Relaxed structures from a DFT study of interstitial O at the Σ5 (310)[001] symmetric tilt grain boundary in L12 Al3Sc

They can include metastable forms and reference structures, such as a clean host or a free molecule. Learned potentials proposed many of the starting structures, and made any amorphous part.

A slab (Al132OSc44), relaxed in r2SCAN with the first 24 atoms held:
177
Lattice="8.1732 0 0 4.0866 12.923 0 0 0 42.1" pbc="T T F"
Al 3.065 2.261 19.645
Al 7.152 2.261 19.645
Al 3.065 8.894 19.55
Al 7.152 8.894 19.55
Sc 5.108 10.706 20.662
Sc 9.195 10.706 20.662
Al 7.152 12.741 20.888
Al 11.238 12.741 20.888
Sc 5.108 3.992 20.997
Sc 9.195 3.992 20.997
Al 3.065 6.126 21.046
Al 7.152 6.126 21.046
Al 3.065 8.679 22.084
Al 7.152 8.679 22.084
Al 3.065 2.187 22.296
Al 7.152 2.187 22.296
Al 5.108 6.667 22.637
Al 9.195 6.667 22.637
Al 1.022 0.276 22.675
Al 5.108 0.276 22.675
Al 3.065 4.716 23.289
Al 7.152 4.716 23.289
Sc 7.152 11.261 23.374
Sc 11.238 11.261 23.374
Al 5.108 6.749 6.495
Al 9.195 6.749 6.495
Sc 3.064 8.952 6.646
Sc 7.151 8.952 6.646
Al 5.105 4.3 7.476
Al 9.191 4.3 7.476
Al 5.11 10.806 7.561
Al 9.197 10.806 7.561
Al 7.152 12.477 8.048
Al 11.239 12.477 8.048
Al 3.066 6.316 8.169
Al 7.153 6.316 8.169
Sc 1.024 1.638 8.607
Sc 5.111 1.638 8.607
Al 5.105 8.256 8.775
Al 9.192 8.256 8.775
Al 3.063 3.639 9.278
Al 7.15 3.639 9.278
Al 7.153 10.036 9.412
Al 11.239 10.036 9.412
Al 5.109 11.98 10.047
Al 9.196 11.98 10.047
Sc 5.108 5.611 10.135
Sc 9.195 5.611 10.135
Al 3.065 1.012 10.6
Al 7.152 1.012 10.6
Al 3.066 7.519 10.752
Al 7.153 7.519 10.752
Al 1.024 2.968 11.285
Al 5.111 2.968 11.285
Sc 5.109 9.419 11.468
Sc 9.196 9.419 11.468
Al 3.066 4.884 12.009
Al 7.153 4.885 12.009
Al 7.153 11.374 11.992
Al 11.239 11.374 11.992
Sc 1.023 0.382 12.596
Sc 5.109 0.382 12.596
Al 5.11 6.837 12.707
Al 9.196 6.837 12.707
Al 3.066 2.324 13.254
Al 7.152 2.324 13.254
Al 3.065 8.786 13.364
Al 7.151 8.786 13.364
Sc 5.109 4.252 13.965
Sc 9.196 4.252 13.965
Al 5.11 10.738 13.975
Al 9.196 10.738 13.975
Al 3.066 6.196 14.623
Al 7.153 6.196 14.623
Al 7.153 12.67 14.571
Al 11.239 12.67 14.571
Al 1.022 1.68 15.209
Al 5.109 1.68 15.209
Sc 5.109 8.145 15.291
Sc 9.196 8.145 15.291
Al 3.066 3.627 15.897
Al 7.152 3.627 15.897
Al 7.152 10.089 15.929
Al 11.239 10.089 15.929
Sc 5.109 12.04 16.53
Sc 9.196 12.04 16.53
Al 5.109 5.564 16.608
Al 9.195 5.564 16.608
Al 3.065 1.031 17.149
Al 7.152 1.031 17.149
Al 3.065 7.459 17.228
Al 7.152 7.459 17.228
Sc 1.022 2.964 17.763
Sc 5.109 2.965 17.764
Al 5.109 9.494 17.878
Al 9.195 9.494 17.877
Al 7.153 11.412 18.507
Al 11.239 11.412 18.507
Al 3.066 4.864 18.621
Al 7.152 4.864 18.621
Al 1.022 0.452 19.176
Al 5.109 0.452 19.177
Sc 5.109 6.908 19.227
Sc 9.195 6.908 19.226
Al 1.021 2.927 23.927
Al 5.108 2.924 23.929
Al 5.109 9.306 23.865
Al 9.196 9.307 23.864
Sc 3.064 7.353 24.647
Sc 7.153 7.353 24.647
Al 3.063 0.916 24.683
Al 7.151 0.916 24.683
Al 5.108 5.433 25.288
Al 9.194 5.43 25.292
Al 5.109 11.903 25.278
Al 9.196 11.9 25.278
Al 7.153 9.942 25.923
Al 11.238 9.942 25.923
Sc 3.066 3.518 25.955
Sc 7.148 3.518 25.956
Al 1.021 1.568 26.581
Al 5.108 1.565 26.581
Al 5.109 8.013 26.582
Al 9.195 8.007 26.586
Sc 7.151 12.54 27.212
Sc 11.239 12.54 27.212
Al 3.064 6.08 27.254
Al 7.151 6.08 27.254
Al 9.194 4.142 27.895
Al 5.107 4.15 27.904
Al 5.108 10.594 27.872
Al 9.195 10.594 27.864
Al 3.06 2.209 28.533
Al 7.154 2.209 28.533
Sc 3.069 8.647 28.553
Sc 7.149 8.647 28.553
Al 1.021 0.278 29.153
Al 5.109 0.275 29.154
Al 5.108 6.726 29.209
Al 9.195 6.714 29.188
Al 7.147 11.257 29.796
Al 11.244 11.257 29.797
Sc 3.08 4.785 29.855
Sc 7.136 4.785 29.855
Al 9.195 9.337 30.449
Al 1.022 2.847 30.49
Al 5.108 2.854 30.497
Al 5.108 9.278 30.481
Sc 3.071 0.911 31.095
Sc 7.145 0.912 31.095
Al 7.182 7.363 31.25
Al 3.034 7.363 31.251
Al 5.109 11.912 31.721
Al 9.196 11.927 31.735
Al 9.195 5.364 31.758
Al 5.109 5.468 31.935
Sc 7.139 10.008 32.347
Sc 11.252 10.007 32.348
Al 3.109 3.481 32.482
Al 7.106 3.482 32.482
Al 1.022 1.465 33.093
Al 5.109 1.546 33.11
Al 5.108 8.009 33.138
Al 9.195 8.225 33.131
Al 7.15 12.491 33.845
Al 11.24 12.49 33.845
Sc 2.754 6.113 33.932
Sc 7.46 6.116 33.931
Al 9.194 3.89 34.212
Al 5.111 10.731 34.249
Al 9.195 10.768 34.235
Al 5.108 4.155 34.361
O 9.195 7.067 34.507
Sc 3.08 2.188 35.09
Sc 7.136 2.187 35.087
Al 1.021 0.213 35.599
Al 5.107 0.212 35.578
